Relaxed crystal structures

ReOsSi2P (Pbcn), relaxed in r2SCAN:
{"group": "Pbcn", "cell": {"a": 11.228, "b": 8.837, "c": 5.631}, "sites": [["Re", "8d", 0.2489, 0.186, 0.2292], ["Os", "4c", 0, 0.5702, 0.25], ["Os", "4c", 0, 0.0446, 0.25], ["Si", "8d", 0.4279, 0.2917, 0.442], ["Si", "8d", 0.3293, 0.4316, 0.0805], ["P", "8d", 0.1512, 0.4165, 0.3889]]}

RuOs3P8 (P2/m), relaxed in r2SCAN:
{"group": "P2/m", "cell": {"a": 5.104, "b": 5.864, "c": 5.908, "beta": 89.97}, "sites": [["Ru", "1a", 0, 0, 0], ["Os", "1b", 0, 0.5, 0], ["Os", "2l", 0.5, 0.2495, 0.5], ["P", "2m", 0.1631, 0, 0.3732], ["P", "2n", 0.1629, 0.5, 0.3725], ["P", "4o", 0.3367, 0.2492, 0.8732]]}

B6AsP5 (C222), relaxed in r2SCAN:
{"group": "C222", "cell": {"a": 4.577, "b": 13.729, "c": 4.577}, "sites": [["As", "2a", 0, 0, 0], ["P", "2c", 0.5, 0, 0.5], ["P", "4g", 0, 0.3328, 0], ["P", "4h", 0, 0.1681, 0.5], ["B", "8l", 0.2575, 0.0859, 0.2578], ["B", "4k", 0.25, 0.25, 0.7536]]}

B6AsP5 (C2), relaxed in r2SCAN:
{"group": "C2", "cell": {"a": 10.232, "b": 4.577, "c": 6.473, "beta": 108.43}, "sites": [["As", "2a", 0, 0, 0], ["P", "2b", 0, -0.0027, 0.5], ["P", "4c", 0.3333, 0.0008, 0.1687], ["P", "4c", 0.3324, -0.0006, 0.6641], ["B", "4c", 0.1721, 0.2603, 0.0868], ["B", "4c", 0.0008, 0.741, 0.258], ["B", "4c", 0.1673, 0.2476, 0.5828]]}

B6AsP5 (P31m), relaxed in r2SCAN:
{"group": "P31m", "cell": {"a": 5.576, "c": 5.341}, "sites": [["As", "1a", 0, 0, 0], ["P", "2b", "1/3", "2/3", -0.0031], ["P", "3c", 0.3362, 0, 0.4987], ["B", "1a", 0, 0, 0.3873], ["B", "2b", "1/3", "2/3", 0.3698], ["B", "3c", 0.3464, 0, 0.8691]]}
